Relaxed structures: C2/c BiO2(100) on R-3c InF3(01-12)

1 cell of BiO2(100) on 1 of InF3(01-12), with [010] along [2-1-10]; the film is strained by +3.3% and −1.6% in the plane and −0.3% along its normal. The learned potential PET-MAD placed the film on the substrate, for up to three pairs of terminations. DFT then relaxed up to 6 Å on each side of the interface, with the rest of the substrate held and the rest of the film rigid, and the same atoms of each slab alone.

The interface (16 Bi, 30 F, 10 In and 32 O atoms), relaxed in r2SCAN+rVV10:
88
Lattice="5.0827 0 0 0 5.7461 0 0 0 56" pbc="T T F"
F 1.65 5.462 6.518
F 3.549 3.515 7.689
F 4.266 0.676 7.779
In 2.543 5.303 8.242
In 5.052 2.406 8.49
F 1.706 1.412 8.897
F 0.923 4.131 8.968
F 3.249 5.039 10.209
F 4.193 2.148 10.334
F 0.872 0.093 11.568
F 1.653 2.966 11.572
In 0 1.875 12.173
In 2.541 4.748 12.173
F 3.409 0.795 12.773
F 4.215 3.668 12.773
F 0.805 1.563 14.065
F 1.736 4.436 14.065
F 3.409 2.33 15.357
F 4.215 5.204 15.357
In 0 1.25 15.957
In 2.541 4.123 15.957
F 1.673 0.17 16.557
F 0.868 3.043 16.557
F 4.277 0.938 17.849
F 3.347 3.811 17.849
F 1.673 1.705 19.142
F 0.868 4.579 19.142
In 0 0.623 19.709
In 2.536 3.494 19.761
F 3.413 5.29 20.317
F 4.19 2.385 20.353
F 0.832 0.318 21.586
F 1.742 3.157 21.677
F 4.062 4.043 22.762
F 3.324 0.981 23.112
In 5.057 5.697 23.415
In 2.499 2.861 23.608
F 0.842 1.666 24.126
F 1.395 4.54 24.26
F 3.613 3.03 25.216
Bi 0.08 2.784 27.323
O 4.257 4.689 27.72
O 3.344 1.93 27.88
O 0.789 1.218 28.919
O 1.346 3.823 28.871
Bi 4.911 5.183 29.602
Bi 2.492 2.235 29.709
O 3.948 3.519 30.544
O 3.405 0.562 30.564
O 0.746 5.559 31.436
O 1.606 2.663 31.533
Bi 5.036 1.711 32.573
Bi 2.349 4.582 32.57
O 1.595 0.782 33.648
O 0.708 3.655 33.651
O 4.014 0.126 34.64
O 3.37 2.999 34.645
Bi 2.422 1.29 35.491
Bi 4.962 4.165 35.491
O 0.83 2.458 36.342
O 1.467 5.333 36.341
O 3.252 1.798 37.331
O 4.13 4.675 37.331
Bi 4.89 0.863 38.409
Bi 2.495 3.739 38.412
O 4.136 2.809 39.488
O 3.249 5.683 39.49
O 1.472 2.153 40.479
O 0.829 5.026 40.484
Bi 2.42 0.446 41.331
Bi 4.963 3.317 41.331
O 4.009 1.614 42.18
O 3.372 4.485 42.181
O 1.589 0.956 43.17
O 0.711 3.825 43.171
Bi 2.349 2.89 44.249
Bi 5.036 0.019 44.252
O 0.695 1.946 45.305
O 1.575 4.803 45.391
O 3.421 1.13 46.27
O 4.023 4.09 46.303
Bi 4.894 2.381 47.127
Bi 2.477 5.198 47.218
O 1.551 3.375 47.909
O 0.945 0.789 47.982
O 4.084 2.658 48.991
O 3.156 5.706 49.077
Bi 2.216 1.846 49.504

The strained slab of C2/c BiO2(100) alone (16 Bi and 32 O atoms), relaxed in r2SCAN+rVV10:
48
Lattice="5.0827 0 0 0 5.7461 0 0 0 35.84" pbc="T T F"
Bi 0.063 2.784 6.849
O 4.205 4.668 7.267
O 3.302 1.951 7.368
O 0.75 1.24 8.42
O 1.322 3.828 8.365
Bi 4.881 5.187 9.118
Bi 2.471 2.245 9.213
O 3.363 0.561 10.058
O 3.932 3.512 10.061
O 0.717 5.572 10.94
O 1.581 2.678 11.034
Bi 5.013 1.728 12.083
Bi 2.325 4.598 12.08
O 1.571 0.799 13.158
O 0.684 3.672 13.16
O 3.99 0.142 14.15
O 3.347 3.016 14.154
Bi 2.398 1.306 15.001
Bi 4.938 4.181 15.001
O 0.807 2.474 15.852
O 1.444 5.349 15.851
O 3.228 1.814 16.841
O 4.106 4.691 16.84
Bi 4.867 0.879 17.919
Bi 2.471 3.755 17.922
O 4.113 2.826 18.997
O 3.226 5.699 19
O 1.449 2.169 19.989
O 0.805 5.043 19.994
Bi 2.397 0.462 20.84
Bi 4.939 3.334 20.84
O 3.985 1.63 21.69
O 3.348 4.502 21.691
O 1.565 0.972 22.68
O 0.687 3.841 22.681
Bi 5.013 0.036 23.762
Bi 2.325 2.907 23.759
O 0.671 1.962 24.815
O 1.551 4.82 24.901
O 3.397 1.147 25.78
O 4 4.106 25.812
Bi 4.871 2.397 26.637
Bi 2.454 5.215 26.728
O 1.528 3.392 27.419
O 0.921 0.806 27.491
O 4.061 2.674 28.501
O 3.133 5.722 28.587
Bi 2.192 1.863 29.014
